Relaxed point defects in LaCuZnP2 (P3m1)

Each is one defect in a periodic cell, named by the atoms that it adds and removes. Nearby atoms may have rearranged, and its site needn't be the most stable one. Unless it was free, the lattice is the bulk crystal's, which may come from another functional.

One interstitial Zn atom (Cu10La10P20Zn11, charge +2), loosely relaxed in r2SCAN:
51
Lattice="-6.0827 -3.5119 -6.7896 -6.0827 -3.5119 6.7896 -8.1103 7.0237 0" pbc="T T T"
P -8.118 -2.373 -5.052
P -10.143 1.146 -5.059
Cu -10.144 -1.206 -4.424
Cu -6.104 -1.185 -4.43
Cu -16.217 2.309 -4.428
Cu -12.166 2.292 -4.425
Zn -4.193 -2.4 -2.651
Zn -12.272 -2.342 -2.654
Zn -8.209 -2.344 -2.663
Zn -14.279 1.142 -2.677
Zn -10.235 1.129 -2.669
Zn -6.159 1.135 -2.667
P -8.181 -4.687 -1.907
P -14.291 -1.187 -1.929
P -10.236 -1.193 -1.927
P -6.175 -1.189 -1.932
P -2.107 -1.191 -1.95
P -12.251 2.304 -1.936
P -8.196 2.268 -1.918
La -14.212 3.487 -0.084
La -14.251 -3.54 0.013
La -10.212 -3.533 -0.042
La -16.27 -0.057 -0.041
La -12.211 -0.034 -0.027
La -8.156 -0.024 -0.014
La -4.104 -0.017 0.004
La -0.067 -0.039 0.007
La -10.174 3.46 0
La -6.135 3.474 0.02
P -12.171 -2.361 1.729
P -8.099 -2.382 1.745
P -18.29 1.121 1.726
P -10.137 1.121 1.722
P -6.091 1.126 1.739
P -14.202 1.155 1.741
P -12.161 4.645 1.714
P -8.118 4.649 1.727
Zn -16.318 2.27 2.335
Cu -12.114 2.299 2.332
Cu -14.203 -1.198 2.375
Cu -10.152 -1.211 2.377
Cu -6.059 -1.182 2.352
Cu -8.116 2.299 2.368
Cu -14.205 3.452 3.241
Zn -4.053 -2.283 4.142
Zn -10.218 1.163 4.112
Zn -8.262 -2.272 4.178
Zn -14.242 1.006 4.186
P -12.276 2.331 4.841
P -10.251 -1.171 4.868
P -6.171 -1.192 4.858

P in place of one La atom (Cu10La9P21Zn10, charge -2), loosely relaxed in r2SCAN:
50
Lattice="-6.0827 -3.5119 -6.7896 -6.0827 -3.5119 6.7896 -8.1103 7.0237 0" pbc="T T T"
P -10.029 1.132 -4.996
P -7.914 -2.336 -4.919
P -14.042 1.281 -4.908
Cu -10.181 -1.156 -4.34
Cu -5.955 -1.118 -4.338
Cu -11.986 2.347 -4.313
Cu -16.373 2.249 -4.144
Zn -4.131 -2.335 -2.726
Zn -12.195 -2.388 -2.625
Zn -10.169 1.209 -2.576
Zn -6.115 1.168 -2.589
Zn -8.141 -2.353 -2.543
Zn -14.224 1.163 -2.54
P -2.153 -1.192 -2.078
P -14.209 -1.186 -1.89
P -10.169 -1.166 -1.873
P -8.14 2.386 -1.877
P -8.163 -4.705 -1.815
P -6.106 -1.156 -1.828
P -12.194 2.37 -1.833
La -14.148 -3.563 0.04
La -12.153 0.011 0.04
La -8.101 0.035 0.04
La -6.067 3.568 0.011
La -10.079 3.705 0.049
La -10.161 -3.585 0.074
La -6.083 -3.509 0.075
La -16.277 -0.016 0.063
La -3.879 -0.027 0.055
P -8.969 6.462 0.786
P -8.088 -2.316 1.747
P -18.243 1.12 1.691
P -14.147 1.142 1.745
P -10.102 1.216 1.733
P -6.036 1.201 1.743
P -12.1 -2.325 1.794
P -12.204 4.656 1.823
Cu -16.212 2.305 2.336
Cu -14.117 -1.161 2.399
Cu -10.067 -1.147 2.399
Cu -6.089 -1.148 2.425
Cu -12.147 2.311 2.405
Cu -8.093 2.27 2.435
Zn -10.205 1.208 4.147
Zn -8.107 -2.364 4.195
Zn -14.25 1.26 4.186
Zn -4.18 -2.393 4.292
P -10.163 -1.16 4.91
P -6.132 -1.167 4.912
P -12.213 2.334 4.909

P in place of one La atom (Cu10La9P21Zn10, charge -4), loosely relaxed in r2SCAN:
50
Lattice="-6.0827 -3.5119 -6.7896 -6.0827 -3.5119 6.7896 -8.1103 7.0237 0" pbc="T T T"
P -10.088 1.205 -4.982
P -8.109 -2.246 -4.936
P -13.972 0.953 -4.625
Cu -6.052 -1.17 -4.381
Cu -10.137 -1.12 -4.374
Cu -11.979 2.407 -4.219
Zn -4.163 -2.291 -2.661
Zn -12.22 -2.347 -2.621
Zn -8.201 -2.314 -2.587
Zn -10.215 1.187 -2.583
Zn -6.14 1.195 -2.588
Zn -14.305 1.289 -2.394
P -2.189 -1.154 -1.998
P -8.165 2.367 -1.903
P -14.237 -1.15 -1.846
P -10.224 -1.14 -1.822
P -6.153 -1.141 -1.838
P -12.222 2.402 -1.77
P -8.198 -4.624 -1.742
La -8.105 0.01 0.039
La -3.978 0.055 0.036
La -14.2 -3.559 0.063
La -10.188 -3.588 0.086
La -6.071 -3.485 0.117
La -16.299 0.013 0.058
La -12.184 0.017 0.058
La -10.067 3.585 0.055
La -6.22 3.691 0.064
P -8.319 5.725 0.455
P -10.108 1.112 1.738
P -12.14 -2.345 1.791
P -8.074 -2.322 1.779
P -18.258 1.151 1.75
P -14.148 1.179 1.782
P -6.038 1.182 1.752
P -12.069 4.716 1.814
Cu -1.936 -1.054 2.002
Cu -10.091 -1.212 2.414
Cu -6.004 -1.157 2.431
Cu -14.138 -1.134 2.39
Cu -8.104 2.139 2.418
Cu -16.221 2.319 2.378
Cu -12.079 2.331 2.381
Zn -10.177 1.219 4.148
Zn -8.125 -2.346 4.222
Zn -4.137 -2.329 4.251
Zn -14.266 1.299 4.263
P -12.158 2.37 4.816
P -10.196 -1.128 4.909
P -6.143 -1.136 4.909

P in place of one La atom (Cu10La9P21Zn10, charge -1, atomic moments summing to 0.6 μB), loosely relaxed in r2SCAN:
50
Lattice="-6.0827 -3.5119 -6.7896 -6.0827 -3.5119 6.7896 -8.1103 7.0237 0" pbc="T T T"
P -7.923 -2.358 -4.953
P -10.045 1.137 -5.008
P -14.068 1.283 -4.922
Cu -10.219 -1.13 -4.327
Cu -5.961 -1.127 -4.328
Cu -11.992 2.351 -4.299
Cu -16.312 2.286 -4.227
Zn -12.193 -2.39 -2.614
Zn -8.145 -2.355 -2.571
Zn -4.133 -2.337 -2.645
Zn -10.161 1.19 -2.587
Zn -6.128 1.176 -2.593
Zn -14.229 1.166 -2.545
P -2.133 -1.181 -2.01
P -8.17 -4.704 -1.85
P -14.216 -1.181 -1.894
P -10.166 -1.177 -1.878
P -8.149 2.38 -1.88
P -6.122 -1.157 -1.833
P -12.194 2.352 -1.835
La -14.158 -3.558 0.029
La -12.158 0 0.043
La -8.107 0.028 0.041
La -3.951 -0.01 0.031
La -10.103 3.64 0.032
La -6.08 3.564 -0.003
La -10.167 -3.588 0.067
La -6.092 -3.512 0.071
La -16.287 -0.014 0.055
P -8.839 6.522 0.752
P -10.103 1.205 1.746
P -6.042 1.202 1.749
P -12.113 -2.339 1.792
P -8.076 -2.323 1.758
P -18.205 1.142 1.779
P -14.147 1.152 1.754
P -12.163 4.676 1.807
Cu -14.13 -1.161 2.395
Cu -10.075 -1.163 2.405
Cu -6.058 -1.148 2.428
Cu -16.186 2.325 2.366
Cu -12.129 2.329 2.406
Cu -8.095 2.227 2.459
Zn -8.112 -2.357 4.193
Zn -14.243 1.248 4.184
Zn -10.217 1.209 4.163
Zn -4.183 -2.394 4.275
P -10.171 -1.159 4.906
P -6.131 -1.171 4.914
P -12.222 2.342 4.914

P in place of one La atom (Cu10La9P21Zn10, charge -3, atomic moments summing to 0.6 μB), loosely relaxed in r2SCAN:
50
Lattice="-6.0827 -3.5119 -6.7896 -6.0827 -3.5119 6.7896 -8.1103 7.0237 0" pbc="T T T"
P -10.118 1.191 -4.997
P -8.104 -2.272 -4.948
P -14.077 0.982 -4.633
Cu -6.056 -1.174 -4.375
Cu -10.138 -1.136 -4.376
Cu -12.038 2.398 -4.268
Zn -12.212 -2.354 -2.612
Zn -8.19 -2.305 -2.593
Zn -4.141 -2.29 -2.637
Zn -10.214 1.183 -2.59
Zn -6.141 1.191 -2.589
Zn -14.277 1.28 -2.369
P -2.156 -1.146 -1.953
P -14.238 -1.155 -1.857
P -8.17 2.365 -1.908
P -8.191 -4.625 -1.77
P -10.217 -1.143 -1.828
P -6.145 -1.142 -1.837
P -12.209 2.399 -1.778
La -8.106 0.005 0.039
La -3.992 0.053 0.046
La -10.063 3.586 0.032
La -6.217 3.646 0.042
La -14.193 -3.564 0.064
La -10.186 -3.586 0.087
La -6.076 -3.483 0.112
La -16.312 0.016 0.058
La -12.192 0.012 0.057
P -8.243 5.787 0.462
P -10.106 1.133 1.734
P -12.147 -2.342 1.796
P -8.074 -2.321 1.788
P -18.247 1.164 1.785
P -14.156 1.179 1.768
P -6.047 1.183 1.755
P -12.057 4.719 1.806
Cu -1.898 -1.079 2.087
Cu -10.097 -1.196 2.411
Cu -6.002 -1.154 2.44
Cu -14.163 -1.141 2.384
Cu -8.095 2.17 2.398
Cu -16.214 2.332 2.399
Cu -12.078 2.335 2.377
Zn -8.126 -2.341 4.222
Zn -4.141 -2.333 4.245
Zn -10.183 1.219 4.153
Zn -14.26 1.283 4.216
P -12.172 2.366 4.827
P -10.199 -1.127 4.91
P -6.138 -1.142 4.913

P in place of one Cu atom (Cu9La10P21Zn10, charge +2), loosely relaxed in r2SCAN:
50
Lattice="-6.0827 -3.5119 -6.7896 -6.0827 -3.5119 6.7896 -8.1103 7.0237 0" pbc="T T T"
P -7.987 -2.281 -4.966
P -14.15 1.175 -5.009
P -10.113 1.207 -5.019
P -6.073 -1.167 -4.488
Cu -10.096 -1.108 -4.355
Cu -16.139 2.315 -4.361
Cu -12.157 2.334 -4.356
Zn -12.218 -2.33 -2.607
Zn -14.216 1.19 -2.616
Zn -10.15 1.171 -2.61
Zn -8.155 -2.363 -2.53
Zn -6.125 1.209 -2.512
Zn -12.151 4.646 -2.498
P -8.156 -4.687 -1.882
P -10.175 -1.166 -1.881
P -2.051 -1.18 -1.872
P -14.243 -1.143 -1.878
P -12.177 2.321 -1.872
P -8.145 2.348 -1.872
P -6.094 -1.181 -1.725
La -14.243 -3.488 -0.057
La -10.11 -3.497 -0.044
La -16.209 0.008 0.005
La -12.168 0.012 0.015
La -4.074 -0.015 0.024
La -8.091 0.004 0.068
La -14.175 3.5 0.086
La -10.116 3.484 0.068
La -6.086 3.513 0.055
P -10.182 -5.816 1.829
P -12.144 -2.431 1.847
P -8.063 -2.362 1.782
P -14.165 1.126 1.787
P -10.112 1.118 1.806
P -6.001 1.18 1.803
P -12.09 4.698 1.792
Cu -14.182 -1.196 2.43
Cu -10.074 -1.219 2.417
Cu -6.013 -1.173 2.439
Cu -16.187 2.34 2.435
Cu -12.124 2.325 2.418
Cu -8.059 2.328 2.418
Zn -8.157 -2.338 4.177
Zn -4.115 -2.332 4.169
Zn -14.221 1.164 4.183
Zn -10.198 1.207 4.172
P -6.137 -1.157 4.916
P -10.182 -1.149 4.906
P -12.214 2.354 4.91
La -14.197 3.48 6.739

P in place of one Cu atom (Cu9La10P21Zn10, charge +1, atomic moments summing to 0.6 μB), loosely relaxed in r2SCAN:
50
Lattice="-6.0827 -3.5119 -6.7896 -6.0827 -3.5119 6.7896 -8.1103 7.0237 0" pbc="T T T"
P -14.145 1.196 -4.99
P -10.093 1.167 -4.995
P -8.107 -2.228 -4.881
Cu -10.163 -1.104 -4.357
Cu -12.107 2.307 -4.356
Cu -16.152 2.312 -4.319
Zn -12.187 -2.316 -2.639
Zn -4.104 -2.345 -2.558
Zn -10.171 1.149 -2.592
Zn -14.212 1.209 -2.591
Zn -8.142 -2.348 -2.495
Zn -6.135 1.163 -2.497
P -14.229 -1.15 -1.912
P -8.157 -4.686 -1.842
P -10.183 -1.194 -1.826
P -6.108 -1.176 -1.779
P -2.041 -1.168 -1.818
P -12.184 2.323 -1.837
P -8.161 2.341 -1.84
La -14.245 -3.49 -0.112
La -12.116 -6.954 0.041
La -10.158 -3.589 0.032
La -16.174 -0.028 0.013
La -12.168 0.007 0.034
La -4.063 -0.014 0.03
La -8.11 -0.027 0.078
La -14.165 3.509 0.082
La -10.131 3.525 0.072
La -6.087 3.532 0.054
P -12.321 -4.595 1.764
P -8.065 -2.381 1.768
P -14.097 1.149 1.823
P -10.107 1.117 1.798
P -6.027 1.172 1.768
P -12.087 4.715 1.788
P -12.231 -2.394 1.904
P -17.98 1.07 1.882
Cu -14.212 -1.156 2.442
Cu -10.073 -1.225 2.432
Cu -6.023 -1.168 2.427
Cu -12.089 2.35 2.425
Cu -8.067 2.331 2.412
Cu -16.084 2.342 2.453
Zn -8.156 -2.374 4.159
Zn -4.1 -2.351 4.169
Zn -14.234 1.164 4.218
Zn -10.214 1.199 4.178
P -6.138 -1.163 4.832
P -10.193 -1.158 4.905
P -12.22 2.359 4.935

P in place of one Zn atom (Cu10La10P21Zn9, charge +3), loosely relaxed in r2SCAN:
50
Lattice="-6.0827 -3.5119 -6.7896 -6.0827 -3.5119 6.7896 -8.1103 7.0237 0" pbc="T T T"
La -14.2 3.499 -6.695
P -8.069 -2.338 -5.003
P -10.08 1.158 -5.019
Cu -10.094 -1.179 -4.369
Cu -6.176 -1.085 -4.43
Cu -12.106 2.204 -4.394
Cu -16.176 2.332 -4.36
Zn -10.093 1.177 -2.654
Zn -8.187 -2.389 -2.63
Zn -12.216 -2.337 -2.588
P -4.102 -2.342 -2.605
Zn -14.318 1.236 -2.634
Zn -6.07 1.206 -2.646
P -5.966 -1.263 -1.952
P -2.241 -1.283 -1.978
P -12.212 2.567 -1.976
P -14.229 -1.096 -1.866
P -10.175 -1.138 -1.864
P -8.116 2.294 -1.861
P -8.191 -4.675 -1.838
La -14.205 -3.517 0.016
La -10.139 -3.491 0.042
La -6.07 3.501 0.047
La -16.215 -0.012 0.051
La -12.145 0.004 0.069
La -8.113 -0.013 0.096
La -4.054 0.015 0.122
La -14.206 3.493 0.131
La -10.114 3.473 0.132
P -12.118 -2.319 1.76
P -8.07 -2.344 1.788
P -14.134 1.149 1.788
P -10.074 1.146 1.807
P -6.036 1.163 1.811
P -12.109 4.672 1.793
P -8.063 4.668 1.784
P -18.206 1.155 2.001
Cu -14.148 -1.183 2.419
Cu -10.089 -1.179 2.433
Cu -6.02 -1.176 2.428
Cu -12.107 2.327 2.447
Cu -8.046 2.329 2.44
Cu -16.066 2.385 2.418
Zn -8.189 -2.28 4.163
Zn -4.124 -2.342 4.182
Zn -14.188 1.082 4.17
Zn -10.197 1.214 4.199
P -10.178 -1.157 4.919
P -6.145 -1.199 4.93
P -12.251 2.353 4.938

P in place of one Zn atom (Cu10La10P21Zn9, charge +1), loosely relaxed in r2SCAN:
50
Lattice="-6.0827 -3.5119 -6.7896 -6.0827 -3.5119 6.7896 -8.1103 7.0237 0" pbc="T T T"
La -6.062 -3.48 -6.702
P -8.07 -2.338 -4.999
P -10.096 1.162 -5.005
Cu -10.091 -1.178 -4.373
Cu -6.1 -1.129 -4.394
Cu -16.176 2.332 -4.363
Cu -12.127 2.267 -4.373
Zn -8.165 -2.357 -2.61
Zn -12.219 -2.33 -2.594
Zn -14.284 1.184 -2.613
Zn -10.135 1.161 -2.625
Zn -6.103 1.2 -2.631
P -12.177 4.669 -2.616
P -8.168 -4.676 -1.854
P -10.173 -1.162 -1.859
P -6.082 -1.19 -1.908
P -2.092 -1.186 -1.903
P -14.243 -1.139 -1.878
P -8.136 2.331 -1.866
P -12.21 2.376 -1.93
La -14.192 -3.513 0.047
La -10.134 -3.52 0.041
La -6.099 -3.499 0.094
La -16.231 -0.005 0.078
La -12.138 -0.025 0.067
La -8.117 -0.006 0.075
La -4.048 0.007 0.095
La -10.115 3.49 0.098
La -6.081 3.489 0.055
P -12.136 -2.335 1.775
P -8.071 -2.341 1.79
P -18.226 1.179 1.846
P -14.143 1.164 1.783
P -10.088 1.157 1.793
P -6.039 1.163 1.799
P -12.118 4.673 1.793
P -8.068 4.673 1.785
Cu -14.157 -1.172 2.407
Cu -10.099 -1.183 2.428
Cu -6.031 -1.175 2.417
Cu -12.114 2.332 2.43
Cu -8.054 2.32 2.437
Cu -16.14 2.367 2.424
Zn -8.157 -2.3 4.18
Zn -4.101 -2.336 4.195
Zn -14.2 1.144 4.167
Zn -10.194 1.174 4.196
P -10.177 -1.171 4.918
P -6.132 -1.167 4.918
P -12.215 2.341 4.926

P in place of one Zn atom (Cu10La10P21Zn9, charge +2, atomic moments summing to 0.5 μB), loosely relaxed in r2SCAN:
50
Lattice="-6.0827 -3.5119 -6.7896 -6.0827 -3.5119 6.7896 -8.1103 7.0237 0" pbc="T T T"
La -14.171 3.515 -6.694
P -8.07 -2.335 -5.005
P -10.091 1.159 -5.012
Cu -10.093 -1.177 -4.371
Cu -6.142 -1.102 -4.411
Cu -12.116 2.235 -4.386
Cu -16.173 2.333 -4.362
Zn -8.175 -2.379 -2.627
Zn -12.22 -2.333 -2.591
P -4.082 -2.344 -2.605
Zn -14.294 1.209 -2.627
Zn -10.118 1.168 -2.638
Zn -6.086 1.202 -2.637
P -12.207 2.491 -1.959
P -10.173 -1.152 -1.859
P -6.02 -1.232 -1.929
P -2.176 -1.244 -1.941
P -14.236 -1.116 -1.874
P -8.128 2.305 -1.864
P -8.174 -4.675 -1.849
La -14.198 -3.509 0.029
La -10.134 -3.523 0.045
La -6.086 3.494 0.049
La -16.219 0.001 0.07
La -12.158 -0.001 0.065
La -8.105 -0.002 0.086
La -4.057 0.019 0.11
La -14.202 3.494 0.118
La -10.104 3.486 0.119
P -12.129 -2.323 1.768
P -8.068 -2.344 1.788
P -10.083 1.15 1.797
P -14.138 1.156 1.788
P -6.037 1.164 1.805
P -12.111 4.674 1.796
P -8.062 4.67 1.786
P -18.22 1.171 1.928
Cu -14.156 -1.178 2.414
Cu -10.094 -1.181 2.429
Cu -6.024 -1.174 2.423
Cu -12.11 2.329 2.439
Cu -8.051 2.321 2.438
Cu -16.099 2.376 2.425
Zn -8.179 -2.294 4.169
Zn -4.109 -2.338 4.192
Zn -14.195 1.101 4.168
Zn -10.2 1.201 4.195
P -10.179 -1.16 4.916
P -6.142 -1.186 4.921
P -12.237 2.345 4.929

La in place of one P atom (Cu10La11P19Zn10, charge +2), loosely relaxed in r2SCAN:
50
Lattice="-6.0827 -3.5119 -6.7896 -6.0827 -3.5119 6.7896 -8.1103 7.0237 0" pbc="T T T"
Cu -6.22 -1.241 -5.073
P -10.17 1.14 -4.948
P -8.115 -2.372 -4.813
Cu -12.211 2.213 -4.405
Cu -10.165 -1.157 -4.248
Cu -16.172 2.266 -4.235
Zn -11.176 3.994 -2.995
La -4.935 -0.529 -2.872
Zn -14.28 1.167 -2.568
Zn -12.226 -2.34 -2.509
Zn -10.182 1.071 -2.546
Zn -7.888 -2.205 -2.381
P -14.288 -1.183 -1.859
P -8.153 -4.679 -1.814
P -10.185 -1.204 -1.81
P -2.206 -1.158 -1.798
P -12.211 2.28 -1.803
P -8.238 2.378 -1.805
La -14.297 -3.478 0.021
La -10.136 -3.513 -0.025
La -16.284 -0.035 0.033
La -8.159 6.915 0.033
La -6.118 -3.508 0.102
La -12.223 -0.059 0.059
La -8.134 -0.027 0.073
La -6.142 3.451 0.14
La -10.201 3.5 0.154
La -3.999 0.012 0.447
P -8.128 -2.366 1.832
P -12.217 -2.334 1.827
P -18.273 1.118 1.796
P -10.132 1.103 1.827
P -14.24 1.188 1.798
P -8.122 4.632 1.838
P -6.121 1.135 1.88
P -12.168 4.61 1.906
Cu -8.104 -4.665 2.356
Cu -10.113 -1.179 2.376
Cu -14.341 -1.12 2.364
Cu -6.107 -1.216 2.518
Cu -12.175 2.268 2.455
Cu -8.117 2.301 2.461
Zn -12.3 -1.214 3.856
Zn -8.114 -2.293 4.216
Zn -14.275 1.205 4.214
Zn -10.218 1.187 4.205
Zn -4.1 -2.353 4.284
P -10.224 -1.251 4.995
P -6.158 -1.183 5
P -12.247 2.298 4.951

La in place of one P atom (Cu10La11P19Zn10, charge +4), loosely relaxed in r2SCAN:
50
Lattice="-6.0827 -3.5119 -6.7896 -6.0827 -3.5119 6.7896 -8.1103 7.0237 0" pbc="T T T"
P -7.964 -2.371 -5.006
P -14.077 1.122 -4.976
P -10.007 1.132 -4.95
Cu -5.816 -1.328 -4.781
Cu -10.068 -1.151 -4.436
Cu -16.044 2.215 -4.366
Cu -12.082 2.309 -4.304
Zn -9.328 -3.131 -3.135
La -7.468 -0.471 -2.834
Zn -14.157 1.194 -2.589
Zn -10.315 1.23 -2.592
Zn -12.259 -2.373 -2.544
Zn -4.412 -2.129 -2.503
P -2.069 -1.186 -1.853
P -16.227 2.314 -1.853
P -10.148 -1.176 -1.829
P -14.169 -1.136 -1.821
P -8.108 2.281 -1.822
P -12.213 2.396 -1.822
La -14.133 -3.503 -0.011
La -8.025 6.927 0.008
La -9.981 -3.549 0.064
La -16.16 -0.037 0.078
La -12.127 0.015 0.072
La -3.971 -0.043 0.062
La -14.104 3.458 0.126
La -10.111 3.501 0.073
La -6.021 3.472 0.126
La -8.115 0.057 0.416
P -18.089 1.084 1.841
P -14.103 1.135 1.828
P -12.043 -2.433 1.857
P -7.956 -2.385 1.851
P -5.926 1.143 1.865
P -10.084 1.153 1.893
P -12.04 4.654 1.852
Cu -14.157 -1.162 2.409
Cu -9.956 -1.252 2.494
Cu -5.898 -1.194 2.509
Cu -16.14 2.296 2.481
Cu -12.085 2.313 2.515
Cu -8.023 2.368 2.538
Zn -12.077 -1.178 3.85
Zn -8.055 -2.373 4.243
Zn -14.263 1.198 4.214
Zn -10.081 1.212 4.291
Zn -12.178 4.577 4.273
P -6.055 -1.187 4.974
P -10.075 -1.143 4.988
P -12.158 2.262 4.953

La in place of one P atom (Cu10La11P19Zn10, charge +6), relaxed in r2SCAN:
50
Lattice="-6.0827 -3.5119 -6.7896 -6.0827 -3.5119 6.7896 -8.1103 7.0237 0" pbc="T T T"
P -8.054 -2.28 -4.983
P -14.147 1.226 -4.954
P -10.141 1.244 -4.972
Cu -10.211 -1.009 -4.376
Cu -16.153 2.312 -4.368
Cu -12.153 2.314 -4.394
Zn -9.249 -2.884 -3.027
Zn -11.004 4.046 -2.992
La -6.048 -2.759 -2.873
Zn -6.14 1.771 -2.735
Zn -14.216 1.032 -2.599
Zn -10.125 1.1 -2.595
Zn -12.293 -2.337 -2.54
P -12.22 -4.643 -1.786
P -8.106 -4.621 -1.822
P -14.268 -1.158 -1.823
P -10.231 -1.154 -1.809
P -2.069 -1.149 -1.794
P -12.214 2.337 -1.801
P -8.196 2.361 -1.811
La -14.258 -3.424 -0.005
La -10.057 -3.409 0.049
La -16.212 0.021 0.062
La -12.163 0.021 0.1
La -10.141 3.529 0.149
La -6.095 3.511 0.072
La -8.156 0.061 0.178
La -4.008 0.062 0.168
La -14.145 3.391 0.411
P -10.145 -5.798 1.803
P -12.158 -2.29 1.835
P -8.038 -2.28 1.844
P -10.071 1.181 1.838
P -6.039 1.204 1.85
Cu -12.143 -4.514 1.854
P -3.978 -2.298 1.885
P -14.169 1.147 1.919
Cu -14.229 -1.173 2.448
Cu -8.088 -4.551 2.507
Cu -10.061 -1.13 2.481
Cu -6.003 -1.104 2.501
Cu -8.053 2.369 2.5
Cu -12.068 2.316 2.556
Zn -8.142 -2.3 4.221
Zn -10.183 1.196 4.232
Zn -4.158 -2.343 4.255
Zn -14.192 1.213 4.304
P -10.172 -1.164 4.957
P -12.175 2.368 4.96
La -14.171 3.489 6.746

La in place of one P atom (Cu10La11P19Zn10, charge -2), loosely relaxed in r2SCAN:
50
Lattice="-6.0827 -3.5119 -6.7896 -6.0827 -3.5119 6.7896 -8.1103 7.0237 0" pbc="T T T"
P -8.142 -2.372 -5.029
P -10.042 1.093 -5.039
La -12.165 4.673 -4.469
Cu -10.126 -1.198 -4.401
Cu -6.547 -0.867 -4.357
Cu -16.192 2.325 -4.417
Cu -12.124 1.757 -4.349
Zn -6.121 1.219 -2.651
Zn -8.21 -2.39 -2.614
Zn -12.229 -2.328 -2.636
Zn -14.289 1.136 -2.617
Zn -10.105 1.089 -2.644
P -6.106 -1.18 -2.059
P -2.005 -1.144 -2.051
P -12.184 2.338 -2.087
P -8.158 -4.694 -1.866
P -14.277 -1.16 -1.883
P -10.197 -1.232 -1.861
P -8.142 2.349 -1.913
Zn -12.129 4.698 -1.669
La -14.185 -3.502 -0.023
La -6.074 -3.48 0.017
La -20.204 0.034 0.033
La -12.179 0.009 -0.029
La -8.107 -0.031 -0.014
La -6.082 3.512 -0.019
La -10.114 -3.644 0.103
La -16.323 0.046 0.123
La -4.042 -0.022 0.065
La -10.13 3.518 0.061
P -12.171 -2.236 1.734
P -10.082 1.133 1.744
P -14.072 1.18 1.737
P -8.04 -2.259 1.752
P -6.062 1.18 1.76
P -8.126 4.607 1.763
P -12.116 4.677 1.847
Cu -6.016 -1.141 2.349
Cu -10.102 -1.165 2.362
Cu -14.182 -1.12 2.363
Cu -12.077 2.343 2.367
Cu -8.087 2.288 2.388
Cu -15.702 2.631 2.458
Zn -8.108 -2.275 4.172
Zn -4.082 -2.334 4.205
Zn -14.124 1.18 4.163
Zn -10.173 1.174 4.15
P -10.172 -1.174 4.876
P -6.111 -1.141 4.906
P -12.164 2.344 4.905

La in place of one P atom (Cu10La11P19Zn10, charge +3, atomic moments summing to 0.5 μB), loosely relaxed in r2SCAN:
50
Lattice="-6.0827 -3.5119 -6.7896 -6.0827 -3.5119 6.7896 -8.1103 7.0237 0" pbc="T T T"
P -7.95 -2.381 -4.978
P -14.082 1.123 -4.971
P -9.995 1.11 -4.934
Cu -5.811 -1.351 -4.736
Cu -10.07 -1.18 -4.448
Cu -16.067 2.197 -4.377
Cu -12.081 2.309 -4.305
Zn -9.185 -3.06 -3.041
La -7.448 -0.379 -2.828
Zn -14.164 1.178 -2.584
Zn -10.313 1.259 -2.587
Zn -12.225 -2.376 -2.54
Zn -4.44 -2.132 -2.507
P -14.168 -1.156 -1.832
P -10.135 -1.174 -1.8
P -2.083 -1.186 -1.849
P -16.222 2.283 -1.831
P -8.111 2.325 -1.82
P -12.22 2.397 -1.818
La -14.118 -3.52 -0.005
La -8.025 6.92 0.006
La -9.993 -3.562 0.076
La -16.17 -0.073 0.071
La -3.976 -0.063 0.079
La -12.122 -0.015 0.062
La -14.131 3.476 0.111
La -10.12 3.514 0.075
La -6.02 3.491 0.128
La -8.134 0.032 0.391
P -18.084 1.067 1.829
P -14.105 1.138 1.818
P -12.052 4.638 1.844
P -12.042 -2.428 1.866
P -7.975 -2.404 1.857
P -10.076 1.145 1.891
P -5.936 1.127 1.869
Cu -14.158 -1.147 2.368
Cu -9.962 -1.259 2.487
Cu -5.932 -1.236 2.478
Cu -16.142 2.266 2.479
Cu -12.08 2.298 2.496
Cu -8.004 2.36 2.525
Zn -12.093 -1.06 3.807
Zn -8.063 -2.375 4.245
Zn -14.263 1.238 4.209
Zn -10.083 1.212 4.294
Zn -12.177 4.594 4.252
P -12.162 2.287 4.949
P -6.051 -1.192 4.96
P -10.096 -1.148 4.988

La in place of one P atom (Cu10La11P19Zn10, charge +1, atomic moments summing to 0.5 μB), loosely relaxed in r2SCAN:
50
Lattice="-6.0827 -3.5119 -6.7896 -6.0827 -3.5119 6.7896 -8.1103 7.0237 0" pbc="T T T"
P -10.201 1.156 -4.975
P -8.177 -2.376 -4.923
Cu -6.249 -1.28 -4.849
Cu -12.255 2.248 -4.395
Cu -8.139 -4.691 -4.297
Cu -10.17 -1.155 -4.283
Zn -10.736 3.813 -3.121
La -4.722 -0.776 -2.7
Zn -14.292 1.183 -2.577
Zn -12.212 -2.3 -2.528
Zn -7.854 -2.192 -2.486
Zn -10.312 1.051 -2.546
Zn -6.465 1.468 -2.458
P -8.433 2.5 -1.877
P -12.183 -4.656 -1.815
P -8.17 -4.669 -1.832
P -14.259 -1.172 -1.848
P -10.179 -1.18 -1.814
P -2.021 -1.115 -1.841
P -12.261 2.375 -1.831
La -14.298 -3.519 0.043
La -10.145 -3.47 0.019
La -16.236 -0.006 0.022
La -8.147 0.018 0.039
La -8.166 6.96 0.022
La -6.138 -3.489 0.072
La -12.203 -0.048 0.098
La -6.164 3.473 0.09
La -4.124 0.078 0.249
La -10.265 3.529 0.172
P -8.134 -2.333 1.814
P -18.278 1.132 1.777
P -10.172 1.119 1.809
P -14.223 1.197 1.78
P -8.158 4.656 1.821
P -4.109 -2.328 1.883
P -6.148 1.183 1.892
P -12.224 -2.424 1.984
Cu -8.084 -4.642 2.34
Cu -14.313 -1.135 2.431
Cu -8.176 2.33 2.437
Cu -10.145 -1.211 2.469
Cu -6.14 -1.172 2.461
Cu -12.194 2.335 2.467
Zn -8.079 -2.199 4.218
Zn -10.165 1.148 4.193
Zn -14.14 1.285 4.174
Zn -4.068 -2.333 4.257
P -10.178 -1.178 4.938
P -12.182 2.336 4.955
